RbZn2Br5 (C2)

RbZn2Br5 was built from CsBe2I5 (C2; itself a constructed crystal) by replacing Be by Zn, then replacing Cs by Rb, then replacing I by Br.

Method
Structure relaxed by HSE06 in our DFT code. Relaxed separately: r2SCAN (our DFT code) and the machine-learned potential PET-MAD-S 1.6.

Computing times, on virtual CPUs of a shared AMD EPYC server
Method | k-points | One run
HSE06 (our DFT code) | 5×5×3 | 92 s on 2 CPUs
HSE06 (VASP) | 3×3×2 | not given
r2SCAN (our DFT code) | 5×5×3 | 47 s on 1 CPU
r2SCAN+D3(BJ) (GPAW) | 5×5×3 | not given
M05-2X (VASP) | 3×3×2 | not given
PET-MAD-S 1.6 | n/a | under 1 s on 1 CPU
One run is the wall time to compute the 8-atom cell from scratch, at fixed geometry with those k-points, plus any analysis of its bands, orbitals and charges, which differs between methods. Semilocal runs correct the energies, forces and stresses of HSE06 (VASP) for a coarse k-mesh, and a single run's time leaves them out.

The formation energy's elemental references include the Br2 molecule.

Structure
data_RbZn2Br5
_symmetry_space_group_name_H-M 'C2'
_symmetry_Int_Tables_number 5
_cell_length_a 12.025
_cell_length_b 5.84
_cell_length_c 8.105
_cell_angle_alpha 90
_cell_angle_beta 96.17
_cell_angle_gamma 90
loop_
_atom_site_label
_atom_site_fract_x
_atom_site_fract_y
_atom_site_fract_z
Zn1 0.3407 0.1695 0.4048
Br1 0 0.9207 0.5
Br2 0.3547 0.0072 0.1421
Br3 0.1801 0.4334 0.3547
Rb1 0 0.0068 0

Properties
Band gap (eV): HSE06 gives 4.71, r2SCAN gives 4.08
Formation energy (eV/atom): HSE06 gives −1.329, r2SCAN gives −1.408, PET-MAD-S 1.6 gives −1.420
Volume per atom (Å³): HSE06 gives 35.37, r2SCAN gives 32.87, PET-MAD-S 1.6 gives 32.74
Bulk modulus (GPa): PET-MAD-S 1.6 gives 10
Harmonic-mean electron mass (m_e): HSE06 gives 0.377, r2SCAN gives 0.377

In HSE06 the gap is direct; the valence edge is mainly Br p; the conduction edge is mainly Zn s, Br s and Br p. M05-2X typically makes a semiconductor's gap 2.1 eV too wide. The hybrid M05-2X in the program VASP disagrees on the band gap, giving 7.36 eV.

Stability
At 0 K, PBEsol in our DFT code finds a vibration that is very soft or unstable.